Relaxed structures from a DFT study of CH3C(CH3)NH adsorbed on Al-terminated Al3Ta(110)

They can include metastable forms and reference structures, such as a clean host or a free molecule. Learned potentials proposed many of the starting structures, and made any amorphous part.

A slab (Al66C3H7NTa18), relaxed in rev-vdW-DF2 with the first 48 atoms held:
95
Lattice="10.8783 0 0 -2.7196 12.8247 0 0 0 27.5" pbc="T T F"
Al 1.36 2.138 6
Al 4.079 2.138 6
Al 6.799 2.138 6
Al 9.518 2.138 6
Al -1.36 6.412 6
Al 1.36 6.412 6
Al 4.079 6.412 6
Al 6.799 6.412 6
Al -1.36 10.687 6
Al 1.36 10.687 6
Al 4.079 10.687 6
Al 6.799 10.687 6
Al 0 0 7.36
Ta 2.72 0 7.36
Al 5.439 0 7.36
Ta 8.159 0 7.36
Ta 0 4.275 7.36
Al 2.72 4.275 7.36
Ta 5.439 4.275 7.36
Al 8.159 4.275 7.36
Al 0 8.55 7.36
Ta 2.72 8.55 7.36
Al 5.439 8.55 7.36
Ta 8.159 8.55 7.36
Al 1.36 2.138 8.72
Al 4.079 2.138 8.72
Al 6.799 2.138 8.72
Al 9.518 2.138 8.72
Al -1.36 6.412 8.72
Al 1.36 6.412 8.72
Al 4.079 6.412 8.72
Al 6.799 6.412 8.72
Al -1.36 10.687 8.72
Al 1.36 10.687 8.72
Al 4.079 10.687 8.72
Al 6.799 10.687 8.72
Ta 0 0 10.079
Al 2.72 0 10.079
Ta 5.439 0 10.079
Al 8.159 0 10.079
Al 0 4.275 10.079
Ta 2.72 4.275 10.079
Al 5.439 4.275 10.079
Ta 8.159 4.275 10.079
Ta 0 8.55 10.079
Al 2.72 8.55 10.079
Ta 5.439 8.55 10.079
Al 8.159 8.55 10.079
Al 1.365 2.132 11.397
Al 9.515 2.132 11.401
Al 6.791 2.157 11.428
Al -1.357 6.415 11.409
Al 1.364 6.411 11.412
Al 4.082 6.4 11.415
Al 6.792 6.403 11.413
Al -1.368 10.677 11.405
Al 1.356 10.681 11.409
Al 4.075 10.685 11.41
Al 6.794 10.683 11.406
Al 4.087 2.144 11.482
Ta 0.015 4.289 12.771
Ta 2.72 8.55 12.79
Ta 8.153 8.55 12.779
Ta -0.038 12.797 12.761
Ta 5.428 12.814 12.776
Ta 5.463 4.264 12.901
Al 8.198 4.29 12.948
Al 5.416 0.03 12.975
Al 2.725 4.236 13.028
Al -0.003 8.55 13.001
Al 5.436 8.562 12.99
Al 8.134 12.806 12.981
Al 1.273 2.109 14.017
Al 9.55 2.14 14.031
Al 1.362 6.413 14.046
Al 6.822 6.455 14.047
Al -1.374 10.685 14.04
Al 1.344 10.695 14.046
Al 4.063 10.688 14.049
Al 6.785 10.685 14.044
Al 6.95 2.09 14.055
Al -1.353 6.416 14.053
Al 4.081 6.432 14.05
Al 3.854 1.978 14.203
N 5.888 3.276 15.062
H 6.425 3.947 15.635
C 4.79 2.633 15.857
H 3.566 4.445 16.006
H 5.93 0.8 16.271
C 4.018 3.675 16.652
C 5.36 1.581 16.805
H 3.209 3.208 17.235
H 4.554 1.077 17.362
H 4.689 4.191 17.371
H 6.041 2.045 17.547

A slab (Al66C3H7NTa18), relaxed in rev-vdW-DF2 with the first 48 atoms held:
95
Lattice="10.8783 0 0 -2.7196 12.8247 0 0 0 27.5" pbc="T T F"
Al 1.36 2.138 6
Al 4.079 2.138 6
Al 6.799 2.138 6
Al 9.518 2.138 6
Al -1.36 6.412 6
Al 1.36 6.412 6
Al 4.079 6.412 6
Al 6.799 6.412 6
Al -1.36 10.687 6
Al 1.36 10.687 6
Al 4.079 10.687 6
Al 6.799 10.687 6
Al 0 0 7.36
Ta 2.72 0 7.36
Al 5.439 0 7.36
Ta 8.159 0 7.36
Ta 0 4.275 7.36
Al 2.72 4.275 7.36
Ta 5.439 4.275 7.36
Al 8.159 4.275 7.36
Al 0 8.55 7.36
Ta 2.72 8.55 7.36
Al 5.439 8.55 7.36
Ta 8.159 8.55 7.36
Al 1.36 2.138 8.72
Al 4.079 2.138 8.72
Al 6.799 2.138 8.72
Al 9.518 2.138 8.72
Al -1.36 6.412 8.72
Al 1.36 6.412 8.72
Al 4.079 6.412 8.72
Al 6.799 6.412 8.72
Al -1.36 10.687 8.72
Al 1.36 10.687 8.72
Al 4.079 10.687 8.72
Al 6.799 10.687 8.72
Ta 0 0 10.079
Al 2.72 0 10.079
Ta 5.439 0 10.079
Al 8.159 0 10.079
Al 0 4.275 10.079
Ta 2.72 4.275 10.079
Al 5.439 4.275 10.079
Ta 8.159 4.275 10.079
Ta 0 8.55 10.079
Al 2.72 8.55 10.079
Ta 5.439 8.55 10.079
Al 8.159 8.55 10.079
Al 1.359 2.138 11.414
Al 4.079 2.141 11.411
Al 6.797 2.139 11.41
Al 9.519 2.133 11.414
Al -1.359 6.412 11.414
Al 1.36 6.409 11.412
Al 4.08 6.413 11.414
Al 6.798 6.418 11.409
Al -1.361 10.685 11.398
Al 1.359 10.687 11.409
Al 4.082 10.69 11.402
Al 6.8 10.688 11.433
Ta 2.718 0.001 12.786
Ta 0.001 4.271 12.791
Ta 5.438 4.276 12.788
Ta 2.72 8.548 12.789
Ta 8.165 8.56 12.792
Ta 5.43 12.821 12.777
Al 5.433 0.012 12.992
Al 2.719 4.274 13.002
Al 8.159 4.272 13.004
Al 0.006 8.538 12.993
Al 5.448 8.577 13.028
Al 8.148 12.799 13.001
Al 4.079 2.139 14.049
Al 6.801 2.132 14.045
Al 4.085 6.414 14.049
Al 6.8 6.41 14.038
Al 9.513 6.418 14.049
Al -1.338 10.669 14.014
Al 1.361 10.688 14.046
Al 4.06 10.71 14.02
Al 1.355 2.134 14.051
Al 9.515 2.131 14.051
Al 1.358 6.409 14.05
Al 6.791 10.704 14.183
N 6.911 11.056 16.131
H 7.154 12.038 16.324
H 7.08 8.374 16.396
H 5.385 8.841 16.492
C 6.347 8.905 17.034
C 6.75 10.329 17.195
H 6.255 8.387 17.996
C 6.956 10.877 18.568
H 7.233 11.939 18.553
H 7.746 10.308 19.084
H 6.039 10.752 19.168

A slab (Al66C3H7NTa18), relaxed in rev-vdW-DF2 with the first 48 atoms held:
95
Lattice="10.8783 0 0 -2.7196 12.8247 0 0 0 27.5" pbc="T T F"
Al 1.36 2.138 6
Al 4.079 2.138 6
Al 6.799 2.138 6
Al 9.518 2.138 6
Al -1.36 6.412 6
Al 1.36 6.412 6
Al 4.079 6.412 6
Al 6.799 6.412 6
Al -1.36 10.687 6
Al 1.36 10.687 6
Al 4.079 10.687 6
Al 6.799 10.687 6
Al 0 0 7.36
Ta 2.72 0 7.36
Al 5.439 0 7.36
Ta 8.159 0 7.36
Ta 0 4.275 7.36
Al 2.72 4.275 7.36
Ta 5.439 4.275 7.36
Al 8.159 4.275 7.36
Al 0 8.55 7.36
Ta 2.72 8.55 7.36
Al 5.439 8.55 7.36
Ta 8.159 8.55 7.36
Al 1.36 2.138 8.72
Al 4.079 2.138 8.72
Al 6.799 2.138 8.72
Al 9.518 2.138 8.72
Al -1.36 6.412 8.72
Al 1.36 6.412 8.72
Al 4.079 6.412 8.72
Al 6.799 6.412 8.72
Al -1.36 10.687 8.72
Al 1.36 10.687 8.72
Al 4.079 10.687 8.72
Al 6.799 10.687 8.72
Ta 0 0 10.079
Al 2.72 0 10.079
Ta 5.439 0 10.079
Al 8.159 0 10.079
Al 0 4.275 10.079
Ta 2.72 4.275 10.079
Al 5.439 4.275 10.079
Ta 8.159 4.275 10.079
Ta 0 8.55 10.079
Al 2.72 8.55 10.079
Ta 5.439 8.55 10.079
Al 8.159 8.55 10.079
Al 1.359 2.137 11.433
Al 4.077 2.135 11.404
Al 6.799 2.138 11.409
Al 9.52 2.14 11.397
Al -1.361 6.413 11.414
Al 1.361 6.407 11.41
Al 4.078 6.412 11.414
Al 6.799 6.415 11.412
Al -1.361 10.691 11.414
Al 1.361 10.686 11.41
Al 4.079 10.684 11.411
Al 6.799 10.686 11.414
Ta 2.729 0.003 12.776
Ta 8.159 -0.001 12.786
Ta -0.007 4.263 12.792
Ta 5.438 4.277 12.79
Ta 2.721 8.548 12.788
Ta 8.158 8.553 12.791
Al 0.01 0.024 12.997
Al 2.71 4.247 13.031
Al 8.152 4.287 12.993
Al -0.001 8.552 13.004
Al 5.439 8.55 13.002
Al 2.726 12.813 12.992
Al 4.097 2.115 14.023
Al 6.796 2.136 14.046
Al 9.496 2.155 14.012
Al -1.355 6.407 14.049
Al 1.359 6.414 14.04
Al 4.074 6.411 14.05
Al 1.357 10.692 14.045
Al 4.08 10.686 14.049
Al 6.8 6.416 14.05
Al -1.356 10.694 14.05
Al 6.803 10.691 14.051
Al 1.367 2.118 14.182
N 1.212 1.739 16.122
H 0.976 0.752 16.292
H 0.973 4.418 16.431
H 2.674 3.978 16.545
C 1.706 3.888 17.071
C 1.323 2.455 17.199
H 1.773 4.39 18.043
H 0.806 0.821 18.517
C 1.064 1.888 18.556
H 0.238 2.437 19.039
H 1.947 2.023 19.201

A slab (Al66C3H7NTa18), relaxed in rev-vdW-DF2 with the first 48 atoms held:
95
Lattice="10.8783 0 0 -2.7196 12.8247 0 0 0 27.5" pbc="T T F"
Al 1.36 2.138 6
Al 4.079 2.138 6
Al 6.799 2.138 6
Al 9.518 2.138 6
Al -1.36 6.412 6
Al 1.36 6.412 6
Al 4.079 6.412 6
Al 6.799 6.412 6
Al -1.36 10.687 6
Al 1.36 10.687 6
Al 4.079 10.687 6
Al 6.799 10.687 6
Al 0 0 7.36
Ta 2.72 0 7.36
Al 5.439 0 7.36
Ta 8.159 0 7.36
Ta 0 4.275 7.36
Al 2.72 4.275 7.36
Ta 5.439 4.275 7.36
Al 8.159 4.275 7.36
Al 0 8.55 7.36
Ta 2.72 8.55 7.36
Al 5.439 8.55 7.36
Ta 8.159 8.55 7.36
Al 1.36 2.138 8.72
Al 4.079 2.138 8.72
Al 6.799 2.138 8.72
Al 9.518 2.138 8.72
Al -1.36 6.412 8.72
Al 1.36 6.412 8.72
Al 4.079 6.412 8.72
Al 6.799 6.412 8.72
Al -1.36 10.687 8.72
Al 1.36 10.687 8.72
Al 4.079 10.687 8.72
Al 6.799 10.687 8.72
Ta 0 0 10.079
Al 2.72 0 10.079
Ta 5.439 0 10.079
Al 8.159 0 10.079
Al 0 4.275 10.079
Ta 2.72 4.275 10.079
Al 5.439 4.275 10.079
Ta 8.159 4.275 10.079
Ta 0 8.55 10.079
Al 2.72 8.55 10.079
Ta 5.439 8.55 10.079
Al 8.159 8.55 10.079
Al 1.367 2.134 11.415
Al 4.091 2.147 11.444
Al 6.787 2.149 11.444
Al 9.509 2.134 11.415
Al 1.36 6.412 11.415
Al 4.082 6.404 11.402
Al 6.796 6.403 11.402
Al 9.518 6.411 11.412
Al -1.362 10.682 11.406
Al 1.354 10.678 11.405
Al 4.083 10.682 11.406
Al 6.801 10.687 11.405
Ta 0.001 4.28 12.782
Ta 2.718 8.568 12.793
Ta 8.158 8.555 12.782
Ta -0.006 12.806 12.769
Ta 5.443 12.81 12.769
Ta 5.438 4.31 12.928
Al 2.719 12.775 12.891
Al 2.714 4.262 13.018
Al 8.163 4.26 13.018
Al -0.003 8.548 13.003
Al 5.441 8.585 12.985
Al 8.158 12.818 12.991
Al 1.333 2.117 14.05
Al -1.352 6.414 14.047
Al 1.351 6.417 14.05
Al 4.058 6.473 14.018
Al 6.818 6.471 14.015
Al -1.361 10.688 14.042
Al 6.802 10.692 14.043
Al 4.002 2.025 14.094
Al 6.872 2.028 14.094
Al 9.544 2.117 14.051
Al 1.344 10.69 14.054
Al 4.087 10.694 14.055
N 5.437 2.287 15.377
C 5.435 3.799 15.46
H 3.254 3.953 15.826
H 7.616 3.957 15.826
H 5.436 1.822 16.305
C 4.218 4.233 16.283
C 6.651 4.234 16.283
H 4.209 5.325 16.442
H 6.658 5.327 16.444
H 4.26 3.767 17.291
H 6.61 3.767 17.29

A slab (Al66C3H7NTa18), relaxed in rev-vdW-DF2 with the first 48 atoms held:
95
Lattice="10.8783 0 0 -2.7196 12.8247 0 0 0 27.5" pbc="T T F"
Al 1.36 2.138 6
Al 4.079 2.138 6
Al 6.799 2.138 6
Al 9.518 2.138 6
Al -1.36 6.412 6
Al 1.36 6.412 6
Al 4.079 6.412 6
Al 6.799 6.412 6
Al -1.36 10.687 6
Al 1.36 10.687 6
Al 4.079 10.687 6
Al 6.799 10.687 6
Al 0 0 7.36
Ta 2.72 0 7.36
Al 5.439 0 7.36
Ta 8.159 0 7.36
Ta 0 4.275 7.36
Al 2.72 4.275 7.36
Ta 5.439 4.275 7.36
Al 8.159 4.275 7.36
Al 0 8.55 7.36
Ta 2.72 8.55 7.36
Al 5.439 8.55 7.36
Ta 8.159 8.55 7.36
Al 1.36 2.138 8.72
Al 4.079 2.138 8.72
Al 6.799 2.138 8.72
Al 9.518 2.138 8.72
Al -1.36 6.412 8.72
Al 1.36 6.412 8.72
Al 4.079 6.412 8.72
Al 6.799 6.412 8.72
Al -1.36 10.687 8.72
Al 1.36 10.687 8.72
Al 4.079 10.687 8.72
Al 6.799 10.687 8.72
Ta 0 0 10.079
Al 2.72 0 10.079
Ta 5.439 0 10.079
Al 8.159 0 10.079
Al 0 4.275 10.079
Ta 2.72 4.275 10.079
Al 5.439 4.275 10.079
Ta 8.159 4.275 10.079
Ta 0 8.55 10.079
Al 2.72 8.55 10.079
Ta 5.439 8.55 10.079
Al 8.159 8.55 10.079
Al 1.36 2.134 11.409
Al 4.08 2.14 11.41
Al 6.796 2.139 11.413
Al 9.516 2.131 11.411
Al -1.357 6.415 11.414
Al 1.36 6.41 11.414
Al 4.081 6.413 11.411
Al 6.801 6.416 11.409
Al -1.367 10.692 11.446
Al 1.357 10.691 11.414
Al 4.087 10.688 11.406
Al 6.803 10.687 11.459
Ta 8.165 8.553 12.749
Ta 2.728 0.004 12.775
Ta 0.002 4.255 12.801
Ta 5.435 4.285 12.794
Ta 2.721 8.544 12.793
Ta 5.422 12.817 12.776
Al 5.434 0.008 12.995
Al 2.719 4.272 12.993
Al 8.158 4.274 13.001
Al -0.002 8.56 13.021
Al 5.447 8.554 12.97
Al 8.149 12.792 12.956
Al 1.363 2.117 14.05
Al 4.088 2.135 14.047
Al 6.822 6.431 14.044
Al 9.509 6.42 14.049
Al 4.043 10.723 14.041
Al 6.799 2.126 14.051
Al 9.503 2.117 14.051
Al 1.348 6.41 14.054
Al 4.081 6.411 14.053
Al 1.366 10.71 14.055
Al -1.34 10.672 14.185
Al 6.767 10.646 14.273
N 8.481 11.243 15.642
H -2.279 12.23 15.902
H 8.149 8.634 16.27
C 7.3 10.639 16.256
H 6.294 12.542 16.622
C 7.582 9.309 16.926
H 6.642 8.805 17.2
C 6.564 11.614 17.152
H 5.634 11.168 17.534
H 8.174 9.466 17.85
H 7.191 11.885 18.026
